Relaxed structures: Fm-3m RbCl(100) on Cmcm InBr(010)

1 cell of RbCl(100) on 1 of InBr(010), with [01-1] along [100]; the film is strained by −2.0% and −2.9% in the plane and +0.6% along its normal. The learned potential PET-MAD placed the film on the substrate, for up to three pairs of terminations. DFT then relaxed up to 6 Å on each side of the interface, with the rest of the substrate held and the rest of the film rigid, and the same atoms of each slab alone.

The interface (8 Br, 6 Cl, 8 In and 6 Rb atoms), relaxed in r2SCAN+rVV10:
28
Lattice="4.4992 0 0 0 4.5398 0 0 0 56" pbc="T T F"
In 0.002 3.402 7.268
Br 2.249 1.142 7.856
Br 0 3.412 10.259
In 2.25 1.138 10.839
In 2.25 3.405 13.411
Br 0 1.135 14.005
Br 2.25 3.405 16.396
In 0 1.135 16.99
In 0 3.405 19.519
Br 2.25 1.135 20.113
Br 0 3.405 22.504
In 2.25 1.135 23.098
In 2.252 3.403 25.68
Br 4.488 1.145 26.221
Br 2.174 3.415 28.713
In 0.118 1.148 29.236
Rb 3.807 3.438 32.249
Cl 1.581 1.171 32.31
Cl 3.785 3.436 35.543
Rb 1.536 1.161 35.579
Cl 1.531 1.14 38.86
Rb 3.78 3.41 38.86
Rb 1.531 1.14 42.157
Cl 3.78 3.41 42.157
Cl 1.536 1.148 45.466
Rb 3.788 3.417 45.456
Rb 1.528 1.144 48.732
Cl 3.776 3.415 48.731

The strained slab of Fm-3m RbCl(100) alone (6 Cl and 6 Rb atoms), relaxed in r2SCAN+rVV10:
12
Lattice="4.4992 0 0 0 4.5398 0 0 0 30.24" pbc="T T F"
Cl 1.532 1.163 6.896
Rb 3.787 3.432 6.895
Rb 1.528 1.148 10.181
Cl 3.775 3.417 10.166
Cl 1.531 1.14 13.473
Rb 3.78 3.41 13.473
Rb 1.531 1.14 16.77
Cl 3.78 3.41 16.77
Cl 1.536 1.148 20.079
Rb 3.788 3.417 20.069
Rb 1.528 1.144 23.345
Cl 3.776 3.415 23.344
